Relaxed structures: amorphous Ge31As27Te28.1Se13.9

A learned potential made each cell by melting and quenching, and set its density. DFT then relaxed only the atoms.

A cell of the glass (As22Ge25Se11Te23), relaxed in r2SCAN-D3:
81
Lattice="13.4587 0 0 0 13.4587 0 0 0 13.4587" pbc="T T T"
As 8.35 11.859 0.007
Te 3.608 4.674 0.071
Te 11.178 4.768 0.266
Ge 9.154 7.962 0.297
Ge 0.838 5.047 0.393
Se 7.463 6.314 0.673
As 5.454 8.939 1.141
Se 0.65 7.405 1.225
Se 10.946 1.402 1.424
Te 3.436 10.51 1.604
As 7.96 2.623 1.709
Ge 9.045 4.859 1.715
Te 12.554 11.48 1.736
Ge 7.064 10.719 1.816
Ge 13.301 0.713 2.136
Te 9.247 9.39 2.663
Te 1.038 3.682 2.754
Te 5.675 3.081 2.893
As 6.341 12.871 2.913
As 9.671 1.844 3.322
Ge 4.229 7.119 3.721
As 11.481 6.893 3.89
As 9.409 5.56 4.066
As 7.928 7.531 4.142
Se 2.6 13.079 4.077
Te 1.447 7.616 4.15
Ge 13.394 5.362 4.321
As 1.128 11.204 4.316
Se 8.372 13.075 4.254
Ge 4.785 12.198 4.724
Se 12.769 1.102 4.993
Te 4.951 9.487 5.248
Ge 5.86 3.699 5.406
As 8.181 3.137 6.029
Te 4.981 6.101 6.109
Ge 13.225 12.515 6.096
Ge 11.593 2.982 6.153
As 2.6 10.104 6.199
Ge 7.728 0.73 6.43
Te 3.955 2.315 6.472
Se 0.182 4.462 6.517
Ge 11.215 6.912 6.483
Te 8.845 8.226 6.487
Ge 5.331 0.105 6.751
As 1.799 7.86 6.82
Te 10.935 11.432 6.795
Se 13.074 8.863 7.333
Se 1.321 13.177 7.871
Ge 9.671 13.456 7.856
As 11.339 1.717 8.332
Te 6.697 10.631 8.315
Ge 2.85 11.421 8.305
Te 7.887 4.091 8.432
As 5.06 12.465 8.934
As 11.351 5.471 9.15
Ge 1.774 2.715 9.295
Te 2.152 5.477 9.335
Ge 10.087 3.312 9.7
Ge 13.376 8.648 9.796
Te 2.407 9.478 10.034
As 9.025 12.523 10.029
Ge 12.583 0.25 10.181
Te 9.691 7.05 10.326
As 7.4 0.893 10.478
Se 3.699 1.97 10.636
As 13.326 6.23 10.585
Te 5.698 7.096 10.868
Te 13.309 2.681 11.205
Te 11.934 10.296 11.246
Ge 3.171 6.565 11.597
As 10.526 0.171 11.674
As 9.148 2.214 11.72
Te 8.157 9.717 11.907
Se 1.558 12.684 12.038
As 5.499 9.407 12.092
Te 6.279 13.19 12.571
Ge 11.324 7.227 12.651
As 3.431 2.074 12.987
Ge 0.427 10.814 13.049
Ge 1.01 1.274 13.215
Ge 2.127 8.888 13.317

A cell of the glass (As22Ge25Se11Te23), relaxed in r2SCAN-D3:
81
Lattice="13.4587 0 0 0 13.4587 0 0 0 13.4587" pbc="T T T"
As 1.399 2.936 0.402
Ge 4.738 4.151 0.407
Ge 11.496 12.32 0.385
As 11.947 9.828 0.505
Te 12.717 6.207 0.614
Ge 1.518 0.465 0.841
Te 4.886 6.845 0.881
Te 1.068 10.056 0.896
Se 10.532 3.006 1.218
Te 7.085 3.476 1.438
Ge 12.811 3.755 1.486
Te 8.553 9.477 1.768
Ge 7.687 6.298 1.989
As 2.88 4.016 2.059
As 8.187 0.02 2.21
As 4.191 9.899 2.28
Se 12.17 13.245 2.492
As 4.889 12.288 2.628
As 11.306 6.832 2.711
Ge 10.275 1.195 2.821
As 11.526 9.338 2.915
As 1.486 7.065 3.408
As 3.887 2.285 3.51
As 8.717 11.395 3.534
Se 13.077 3.69 3.858
As 5.657 8.917 4.119
Ge 0.289 9.126 4.118
Ge 2.491 10.327 4.085
Te 2.748 12.911 4.088
Te 6.307 3.464 4.179
Ge 6.405 11.262 4.293
As 12.969 6.035 4.433
Te 8.597 5.459 4.841
Te 9.992 1.554 5.444
As 2.974 6.911 5.413
Te 2.791 3.13 5.768
Ge 10.75 4.21 5.802
As 3.863 9.204 5.788
Te 13.221 12.194 5.84
As 12.579 8.316 6.249
Se 6.269 12.309 6.386
As 4.79 4.579 6.679
Te 9.146 9.397 6.721
Ge 1.21 7.349 7.065
Ge 8.518 11.951 7.332
Te 6.376 2.631 7.482
Ge 11.433 13.453 7.456
Ge 13.259 10.276 7.581
Se 0.831 5.146 8.039
Se 13.25 1.436 8.413
As 1.986 9.301 8.388
Te 9.931 5.139 8.546
Te 5.469 8.395 8.485
Te 3.527 12.573 8.561
Ge 8.294 8.765 9.126
Ge 4.779 1.334 9.153
Ge 3.963 4.734 9.195
Ge 12.357 5.408 9.427
Ge 5.114 10.804 9.627
Te 11.836 11.033 9.72
As 2.903 2.658 10.024
Te 7.619 11.424 10.011
Se 9.75 1.358 10.073
Te 6.417 5 10.277
Ge 12.066 1.54 10.432
Se 12.356 7.568 10.419
Ge 1.195 8.306 10.453
As 0.622 12.171 10.543
Ge 5.428 7.344 10.932
Ge 9.616 3.713 10.98
Se 6.256 1.302 11.06
Te 2.881 6.363 11.203
Se 12.289 3.825 11.335
Ge 1.624 10.284 11.855
Ge 4.313 2.397 12.047
Te 4.244 10.386 12.071
As 13.114 0.107 12.318
Te 8.735 6.697 12.908
As 6.682 8.288 12.932
Se 3.713 0.439 13.252
Te 9.019 12.968 13.304

A cell of the glass (As22Ge25Se11Te22), relaxed in r2SCAN-D3:
80
Lattice="13.3899 0 0 0 13.3899 0 0 0 13.3899" pbc="T T T"
Se 6.606 2.693 0.112
Ge 3.951 5.522 0.298
As 10.122 3.63 0.397
As 10.427 6.078 0.465
Se 5.036 7.686 0.461
As 4.734 10.714 1.036
Te 9.592 13.376 1.025
As 8.176 6.762 1.245
Te 0.237 1.795 1.349
Ge 1.803 8.326 1.25
As 4.044 13.114 1.267
Te 12.53 8.78 1.524
As 5.15 3.804 1.654
Ge 7.494 1.254 1.825
Te 2.277 5.939 2.275
As 12.006 6.262 2.364
As 6.695 11.141 2.56
Ge 6.979 5.154 2.699
As 3.186 9.782 2.743
Te 2.034 12.173 2.681
Ge 11.498 1.011 2.828
As 10.808 3.425 2.766
As 9.025 8.431 2.822
As 5.742 13.369 3.095
Te 8.346 3.032 3.678
Te 11.836 11.372 3.992
As 10.487 6.986 4.131
Ge 2.685 1.223 4.364
Ge 9.751 12.951 4.445
Se 6.157 6.267 4.646
Ge 7.452 8.287 4.744
As 5.993 10.288 4.798
Te 0.216 2.14 4.985
Ge 11.647 8.975 5.104
Te 0.733 8.263 5.178
Te 4.118 3.527 5.494
As 2.069 5.21 5.456
Te 7.823 11.601 6.088
Te 10.594 4.344 6.548
As 3.369 13.312 6.474
As 8.55 7.974 7.02
Te 7.266 2.477 7.132
Ge 13.127 0.958 7.23
Te 10.674 13.321 7.199
As 10.589 9.443 7.307
Ge 3.464 2.069 7.64
Te 1.327 12.35 7.722
Ge 8.37 5.358 7.839
Te 2.638 6.028 7.756
Ge 1.273 8.492 7.891
Ge 9.708 2.253 7.954
Te 4.374 9.576 7.968
Ge 12.304 5.272 8.648
Se 12.061 8.123 8.682
Ge 7.077 9.184 8.738
As 13.027 2.7 8.996
Ge 6.506 12.637 8.971
Ge 2.056 3.321 9.278
Te 5.496 1.994 9.415
Se 6.634 7.041 10.073
Te 10.046 5.119 10.244
As 9.715 2.508 10.431
Ge 9.449 10.198 10.426
Se 8.711 12.662 10.398
Ge 4.137 9.85 10.58
Se 2.528 7.482 10.704
Te 2.773 1.226 10.822
As 11.972 1.557 10.908
Se 5.205 12.092 11.018
Ge 2.783 4.701 11.58
Te 2.067 11.05 11.661
Ge 5.903 8.497 11.76
Se 11.499 10.86 11.834
Te 0.157 5.281 11.963
As 12.142 8.595 12.214
Ge 1.262 8.685 12.232
Se 7.914 9.696 12.516
Ge 7.247 12.171 12.474
Ge 12.388 3.105 12.857
Se 2.73 2.567 12.982

A cell of the glass (As22Ge25Se11Te23), relaxed in r2SCAN-D3:
81
Lattice="13.4587 0 0 0 13.4587 0 0 0 13.4587" pbc="T T T"
Ge 6.883 11.656 0.817
Te 11.136 1.405 0.942
As 4.081 0.667 0.955
Se 12.846 5.813 1.123
Te 3.841 5.301 1.208
Te 8.96 5.863 1.561
Te 8.76 10.14 1.624
As 0.999 11.304 1.604
Ge 12.552 8.006 1.92
Ge 3.527 2.828 2.004
Ge 1.13 2.867 2.024
Te 1.66 8.789 2.148
Te 5.86 13.236 2.74
As 6.862 6.785 2.806
Se 4.895 9.571 2.971
Ge 0.152 4.797 3.13
Ge 11.902 0.369 3.172
Te 12.435 11.253 3.236
Se 0.793 0.995 3.523
As 7.219 9.166 3.524
As 3.912 5.688 3.925
Ge 10.095 5.776 3.928
As 10.922 8.125 3.868
As 11.577 3.78 4.047
As 4.564 3.298 4.163
Ge 4.121 11.577 4.217
Te 8.574 2.297 4.583
As 1.649 5.639 4.903
Ge 7.848 6.145 5.006
Ge 1.256 8.076 4.987
Ge 10.47 0.654 5.209
Te 9.506 11.736 5.554
Ge 0.963 2.013 5.793
As 6.601 1.217 5.907
Se 3.344 2.178 5.898
Te 12.301 7.711 6.071
As 12.599 3.628 6.306
Se 7.966 8.113 6.398
Te 5.414 11.183 6.632
As 0.139 13.301 6.658
Ge 6.724 5.028 6.943
Ge 7.516 12.657 6.976
Te 2.141 9.314 7.12
Ge 12.997 10.267 7.11
As 11.669 1.391 7.21
Te 4.208 5.886 7.2
Ge 6.919 2.729 7.812
Se 9.838 5.396 8.195
As 7.843 6.689 8.365
Se 8.893 2.035 8.929
Te 1.187 12.751 8.974
As 10.144 9.657 9.078
Te 0.925 3.369 9.281
Ge 3.374 4.385 9.358
As 7.958 13.24 9.419
Te 13.223 7.083 9.633
As 12.591 9.66 9.57
Ge 5.339 2.94 9.688
As 3.87 10.935 9.9
Te 10.338 12.139 9.91
As 2.587 8.784 10.019
Ge 10.825 6.245 10.222
Te 6.469 10.434 10.274
Te 4.451 0.648 10.427
Ge 13.318 1.041 10.438
Ge 4.735 7.339 10.527
Te 9.295 8.144 11.123
Se 3.154 5.572 11.365
Se 11.024 4.312 11.545
Ge 0.001 4.549 11.819
Te 6.522 3.679 11.909
As 3.311 11.287 12.322
Se 1.181 0.611 12.456
As 1.963 9.205 12.489
Ge 5.712 1.316 12.612
Ge 5.506 10.297 12.722
As 13.447 10.688 12.795
Te 7.97 0.105 12.927
Te 5.43 7.803 13.163
Ge 13.372 2.413 13.389
Se 11.801 9.051 13.376

A cell of the glass (As22Ge25Se12Te23), relaxed in r2SCAN-D3:
82
Lattice="13.5176 0 0 0 13.5176 0 0 0 13.5176" pbc="T T T"
As 6.156 0.927 0.173
As 3.854 7.797 0.288
Se 2.808 12.675 0.395
Se 10.594 13.33 0.464
Te 1.513 8.991 0.7
Ge 3.75 1.274 0.913
Se 11.691 3.129 1.078
As 7.304 12.371 1.086
Ge 11.166 9.045 1.24
As 7.566 2.599 1.304
Se 11.469 6.707 1.372
Ge 7.402 7.973 1.54
As 5.972 4.468 1.712
As 5.236 9.266 1.764
Se 9.012 9.671 2.156
Ge 11.402 1.103 2.294
Te 12.525 10.879 2.543
Ge 1.802 10.838 2.819
Te 7.813 5.841 2.971
Ge 1.285 3.05 3.418
Te 3.681 1.563 3.543
Te 6.35 12.399 3.483
Te 0.097 0.561 3.609
Se 0.897 6.581 3.634
Ge 12.002 6.571 3.743
Ge 5.18 3.828 4.044
Se 9.851 0.905 4.057
Te 11.319 4.254 4.74
Ge 8.74 11.658 4.81
Se 7.075 2.728 5.026
Te 2.328 9.477 5.144
As 11.629 8.505 5.266
Te 7.287 9.273 5.5
Ge 11.77 1.065 5.743
As 1.374 6.337 5.968
Te 1.035 3.641 6.228
Te 5.004 5.79 6.201
Te 11.83 11.83 6.348
Ge 9.474 8.014 6.394
Te 2.325 11.846 6.652
As 8.884 5.69 6.943
Ge 12.607 6.941 6.926
Ge 6.842 4.018 7.043
Se 7.716 12.649 7.096
As 3.259 2.598 7.313
Ge 11.229 4.863 7.49
Ge 6.889 10.319 8.012
As 5.828 7.494 8.117
Ge 4.521 11.513 8.196
Se 1.713 1.013 8.274
Te 10.023 2.008 8.521
As 9.293 8.825 8.748
Ge 9.33 13.047 8.849
Te 13.484 8.428 8.932
As 11.289 11.567 8.894
As 8.005 6.69 9.049
Te 4.858 0.482 9.385
Ge 3.33 3.55 9.676
Se 2.424 5.831 9.712
As 12.918 13.193 9.889
Ge 4.628 6.659 10.058
Ge 11.211 7.951 10.081
Te 3.108 10.224 10.197
Ge 11.657 1.703 10.568
As 7.571 3.193 10.673
Te 13.221 3.799 10.71
Te 10.699 5.538 10.716
As 1.819 2.06 11.001
Ge 6.716 0.903 11.135
Se 8.456 12.779 11.096
Te 5.289 4.358 11.38
As 2.41 12.958 11.504
Ge 4.632 8.579 11.587
As 6.852 9.578 11.707
Ge 0.362 10.058 11.773
Te 11.042 9.754 12.147
As 0.081 12.533 12.183
Te 7.79 7.288 12.588
Ge 10.536 1.93 12.827
As 8.692 3.604 12.86
Te 2.326 3.17 13.466
As 5.666 10.844 13.497

A cell of the glass (As22Ge26Se11Te23), relaxed in r2SCAN-D3:
82
Lattice="13.5066 0 0 0 13.5066 0 0 0 13.5066" pbc="T T T"
As 11.893 1.806 0.11
As 6.8 3.545 0.124
Te 9.199 4.554 0.157
Ge 0.737 1.087 0.346
As 4.363 1.575 0.675
As 1.048 7.071 1.522
As 5.784 5.274 1.674
Ge 5.425 9.564 1.896
Te 7.04 11.762 1.942
Te 2.183 4.777 2.056
Te 11.229 11.093 2.075
As 7.817 6.578 2.336
Te 9.419 1.335 2.617
Se 3.234 10.199 2.643
Se 1.136 0.546 2.671
Te 12.316 6.259 2.704
Ge 3.377 1.38 2.958
Se 6.039 3.616 3.496
Ge 1.987 8.281 3.474
Ge 0.101 3.931 3.631
Ge 9.065 10.782 3.63
As 10.14 3.525 3.782
Te 6.214 8.043 3.846
Ge 8.105 4.891 4.138
Te 4.893 13.211 4.302
Ge 3.561 3.537 4.415
Ge 9.893 13.036 4.502
Te 0.124 9.748 4.637
Ge 12.209 7.571 5.045
Se 3.029 6.793 5.062
As 12.308 13.007 5.269
Te 9.69 8.086 5.373
Ge 2.735 11.958 5.416
Ge 1.346 5.109 5.699
Ge 10.26 2.665 6.09
As 8.307 5.972 6.386
Te 12.657 1.776 6.574
Te 4.268 9.994 6.599
Te 8.711 0.581 6.677
As 3.525 2.055 6.661
Se 12.997 6.227 6.838
Se 11.697 11.396 6.96
Ge 1.856 8.635 7.245
Te 5.304 4.9 7.511
Se 9.656 4.418 7.594
Te 2.238 13.468 7.643
Ge 2.755 4.17 7.66
Ge 5.763 2.263 7.772
Ge 10.189 12.576 8.476
Se 3.041 7.15 8.893
Te 1.03 10.762 9.027
Ge 4.821 10.078 9.181
Te 6.445 12.208 9.184
Se 6.186 8.148 9.404
Te 9.942 7.06 9.756
As 11.331 0.781 9.882
As 0.061 5.043 9.98
As 2.44 4.355 10.13
Ge 12.058 8.82 10.14
As 9.093 1.784 10.274
As 4.953 2.116 10.3
Ge 8.768 11.435 10.257
Ge 8.246 8.919 10.385
As 2.535 1.861 10.74
As 2.906 10.439 10.762
Ge 2.397 8.011 10.997
Ge 9.844 4.239 11.075
Te 6.088 4.322 11.19
As 0.092 7.106 11.385
Ge 5.857 0.071 11.461
Ge 11.595 13.273 12.126
Te 12.422 4.062 12.251
Te 8.206 0.759 12.493
Se 11.501 9.25 12.545
Te 0.558 12.411 12.458
Se 3.883 7.2 12.811
As 7.823 8.553 12.867
As 5.368 9.106 12.914
As 7.934 11.056 12.94
As 2.462 2.7 13.052
Ge 10.41 11.273 13.125
Te 4.058 12.677 13.176
